Relaxed crystal structures

Sr3Ni6As2P4 (Immm), relaxed in r2SCAN:
{"group": "Immm", "cell": {"a": 3.939, "b": 11.121, "c": 11.849}, "sites": [["Sr", "2a", 0, 0, 0], ["Sr", "4i", 0, 0, 0.326], ["Ni", "4h", 0, 0.2544, 0.5], ["Ni", "8l", 0, 0.2474, 0.1739], ["As", "4g", 0, 0.3574, 0], ["P", "8l", 0, 0.3469, 0.3359]]}

BaNi2AsP (I4mm), relaxed in r2SCAN:
{"group": "I4mm", "cell": {"a": 3.983, "c": 12.095}, "sites": [["Ba", "2a", 0, 0, 0], ["Ni", "4b", 0, 0.5, 0.2591], ["P", "2a", 0, 0, 0.3421], ["As", "2a", 0, 0, 0.6577]]}

CsNiCuAs2 (P4/nmm), relaxed in r2SCAN:
{"group": "P4/nmm", "origin": 2, "cell": {"a": 4.073, "c": 14.173}, "sites": [["Ni", "2a", 0.75, 0.25, 0], ["Cu", "2b", 0.75, 0.25, 0.5], ["As", "2c", 0.25, 0.25, 0.0776], ["As", "2c", 0.25, 0.25, 0.4107], ["Cs", "2c", 0.25, 0.25, 0.7502]]}

SrThNi4Ge2As2 (P4/mmm), relaxed in r2SCAN:
{"group": "P4/mmm", "cell": {"a": 4.144, "c": 10.132}, "sites": [["Th", "1a", 0, 0, 0], ["Sr", "1d", 0.5, 0.5, 0.5], ["Ni", "4i", 0, 0.5, 0.2388], ["Ge", "2h", 0.5, 0.5, 0.1273], ["As", "2g", 0, 0, 0.3484]]}

Ba3LaNi8SiAs7 (P4mm), relaxed in r2SCAN:
{"group": "P4mm", "cell": {"a": 5.791, "c": 11.535}, "sites": [["La", "1a", 0, 0, 0.0072], ["Ba", "1b", 0.5, 0.5, -0.0036], ["Ba", "2c", 0.5, 0, 0.5], ["As", "2c", 0.5, 0, 0.1429], ["As", "2c", 0.5, 0, 0.856], ["Ni", "4d", 0.2491, 0.2491, 0.2419], ["Ni", "4d", 0.2383, 0.2383, 0.7586], ["Si", "1a", 0, 0, 0.3216], ["As", "1b", 0.5, 0.5, 0.3445], ["As", "1a", 0, 0, 0.647], ["As", "1b", 0.5, 0.5, 0.6744]]}

Cs4Ba4Ni11Cu5SiAs15 (P1), relaxed in r2SCAN:
{"group": "P1", "cell": {"a": 8.31, "b": 8.307, "c": 12.841, "alpha": 90.04, "beta": 89.94, "gamma": 83.48}, "sites": [["Ba", "1a", 0, 0, 0], ["Ba", "1a", 0.4996, 0.0018, 0.0018], ["Ba", "1a", -0.0012, 0.502, -0.0001], ["Ba", "1a", 0.4973, 0.5045, 0.0074], ["Cs", "1a", 0.2828, 0.2241, 0.507], ["Cs", "1a", 0.7839, 0.217, 0.497], ["Cs", "1a", 0.2798, 0.7215, 0.5055], ["Cs", "1a", 0.7763, 0.72, 0.5047], ["As", "1a", 0.2566, 0.2773, 0.1427], ["As", "1a", 0.7455, 0.255, 0.1439], ["As", "1a", 0.2323, 0.7696, 0.1628], ["As", "1a", 0.7254, 0.7432, 0.1425], ["Cu", "1a", 0.2845, 0.0288, 0.2401], ["Cu", "1a", 0.7867, -0.0013, 0.2306], ["Cu", "1a", 0.0015, 0.2143, 0.2303], ["Cu", "1a", -0.0263, 0.7155, 0.2397], ["Ni", "1a", 0.274, 0.5138, 0.2378], ["Ni", "1a", 0.7833, 0.497, 0.2307], ["Ni", "1a", 0.503, 0.2189, 0.2308], ["Ni", "1a", 0.4883, 0.7272, 0.2376], ["Si", "1a", 0.0449, -0.044, 0.3039], ["As", "1a", 0.5378, -0.0287, 0.3229], ["As", "1a", 0.0311, 0.4621, 0.3231], ["As", "1a", 0.531, 0.4706, 0.3087], ["As", "1a", 0.2388, 0.2518, 0.8521], ["As", "1a", 0.7375, 0.2646, 0.8494], ["As", "1a", 0.2432, 0.7615, 0.8552], ["As", "1a", 0.7421, 0.7646, 0.8488], ["Ni", "1a", 0.285, 0.004, 0.7736], ["Ni", "1a", 0.7824, 0.0131, 0.7717], ["Cu", "1a", 0.2855, 0.5062, 0.7703], ["Ni", "1a", 0.7812, 0.5137, 0.7712], ["Ni", "1a", 0.99, 0.2219, 0.7716], ["Ni", "1a", 0.4915, 0.2175, 0.7715], ["Ni", "1a", 0.995, 0.7198, 0.7726], ["Ni", "1a", 0.4946, 0.7131, 0.7731], ["As", "1a", 0.035, -0.0316, 0.6949], ["As", "1a", 0.5362, -0.0367, 0.6963], ["As", "1a", 1.0279, 0.4682, 0.6915], ["As", "1a", 0.5438, 0.4619, 0.6898]]}

KSr5Ni8Zn4Ge7As5 (P4mm), relaxed in r2SCAN:
{"group": "P4mm", "cell": {"a": 4.105, "c": 34.689}, "sites": [["Sr", "1a", 0, 0, 0], ["Ge", "1b", 0.5, 0.5, 0.0428], ["Ni", "2c", 0.5, 0, 0.0756], ["Ge", "1a", 0, 0, 0.1082], ["Sr", "1b", 0.5, 0.5, 0.151], ["Ge", "1a", 0, 0, 0.1933], ["Ni", "2c", 0.5, 0, 0.2265], ["As", "1b", 0.5, 0.5, 0.2581], ["Sr", "1a", 0, 0, 0.3081], ["As", "1b", 0.5, 0.5, 0.35], ["Zn", "2c", 0.5, 0, 0.3977], ["Ge", "1a", 0, 0, 0.4427], ["K", "1b", 0.5, 0.5, 0.5049], ["As", "1a", 0, 0, 0.5615], ["Zn", "2c", 0.5, 0, 0.6022], ["As", "1b", 0.5, 0.5, 0.6496], ["Sr", "1a", 0, 0, 0.6906], ["As", "1b", 0.5, 0.5, 0.742], ["Ni", "2c", 0.5, 0, 0.7734], ["Ge", "1a", 0, 0, 0.8066], ["Sr", "1b", 0.5, 0.5, 0.849], ["Ge", "1a", 0, 0, 0.8918], ["Ni", "2c", 0.5, 0, 0.9244], ["Ge", "1b", 0.5, 0.5, 0.9572]]}

KBa7Ni9Ru3Zn4GeAs15 (Pmm2), relaxed in r2SCAN:
{"group": "Pmm2", "cell": {"a": 4.08, "b": 4.08, "c": 50.852}, "sites": [["K", "1a", 0, 0, -0.0005], ["As", "1d", 0.5, 0.5, 0.0392], ["Zn", "1b", 0, 0.5, 0.0676], ["Zn", "1c", 0.5, 0, 0.0676], ["As", "1a", 0, 0, 0.0992], ["Ba", "1d", 0.5, 0.5, 0.1321], ["As", "1a", 0, 0, 0.1717], ["Ni", "1b", 0, 0.5, 0.1937], ["Ni", "1c", 0.5, 0, 0.1937], ["As", "1d", 0.5, 0.5, 0.2161], ["Ba", "1a", 0, 0, 0.2533], ["As", "1d", 0.5, 0.5, 0.2898], ["Ni", "1b", 0, 0.5, 0.3124], ["Ni", "1c", 0.5, 0, 0.3124], ["As", "1a", 0, 0, 0.3348], ["Ba", "1d", 0.5, 0.5, 0.3714], ["As", "1a", 0, 0, 0.4094], ["Ru", "1b", 0, 0.5, 0.4346], ["Ru", "1c", 0.5, 0, 0.4347], ["As", "1d", 0.5, 0.5, 0.4599], ["Ba", "1a", 0, 0, 0.4968], ["As", "1d", 0.5, 0.5, 0.5348], ["Ru", "1b", 0, 0.5, 0.5597], ["Ni", "1c", 0.5, 0, 0.5597], ["As", "1a", 0, 0, 0.5848], ["Ba", "1d", 0.5, 0.5, 0.623], ["As", "1a", 0, 0, 0.6591], ["Ni", "1b", 0, 0.5, 0.6817], ["Ni", "1c", 0.5, 0, 0.6816], ["As", "1d", 0.5, 0.5, 0.7042], ["Ba", "1a", 0, 0, 0.7406], ["As", "1d", 0.5, 0.5, 0.7778], ["Ni", "1b", 0, 0.5, 0.8003], ["Ni", "1c", 0.5, 0, 0.8003], ["As", "1a", 0, 0, 0.8224], ["Ba", "1d", 0.5, 0.5, 0.8615], ["As", "1a", 0, 0, 0.8943], ["Zn", "1b", 0, 0.5, 0.9261], ["Zn", "1c", 0.5, 0, 0.9261], ["Ge", "1d", 0.5, 0.5, 0.9573]]}

CsBa7Ni9Ru3Zn4GeAs15 (Pmm2), relaxed in r2SCAN:
{"group": "Pmm2", "cell": {"a": 4.087, "b": 4.086, "c": 51.441}, "sites": [["Cs", "1a", 0, 0, 0], ["As", "1d", 0.5, 0.5, 0.0459], ["Zn", "1b", 0, 0.5, 0.0737], ["Zn", "1c", 0.5, 0, 0.0737], ["As", "1a", 0, 0, 0.105], ["Ba", "1d", 0.5, 0.5, 0.1373], ["As", "1a", 0, 0, 0.1765], ["Ni", "1b", 0, 0.5, 0.1981], ["Ni", "1c", 0.5, 0, 0.1981], ["As", "1d", 0.5, 0.5, 0.2203], ["Ba", "1a", 0, 0, 0.257], ["As", "1d", 0.5, 0.5, 0.293], ["Ni", "1b", 0, 0.5, 0.3153], ["Ni", "1c", 0.5, 0, 0.3153], ["As", "1a", 0, 0, 0.3374], ["Ba", "1d", 0.5, 0.5, 0.3735], ["As", "1a", 0, 0, 0.411], ["Ru", "1b", 0, 0.5, 0.4359], ["Ru", "1c", 0.5, 0, 0.4359], ["As", "1d", 0.5, 0.5, 0.4607], ["Ba", "1a", 0, 0, 0.4972], ["As", "1d", 0.5, 0.5, 0.5348], ["Ru", "1b", 0, 0.5, 0.5593], ["Ni", "1c", 0.5, 0, 0.5593], ["As", "1a", 0, 0, 0.5841], ["Ba", "1d", 0.5, 0.5, 0.6218], ["As", "1a", 0, 0, 0.6574], ["Ni", "1b", 0, 0.5, 0.6797], ["Ni", "1c", 0.5, 0, 0.6796], ["As", "1d", 0.5, 0.5, 0.7018], ["Ba", "1a", 0, 0, 0.7378], ["As", "1d", 0.5, 0.5, 0.7746], ["Ni", "1b", 0, 0.5, 0.7967], ["Ni", "1c", 0.5, 0, 0.7967], ["As", "1a", 0, 0, 0.8185], ["Ba", "1d", 0.5, 0.5, 0.8571], ["As", "1a", 0, 0, 0.8895], ["Zn", "1b", 0, 0.5, 0.921], ["Zn", "1c", 0.5, 0, 0.921], ["Ge", "1d", 0.5, 0.5, 0.9518]]}
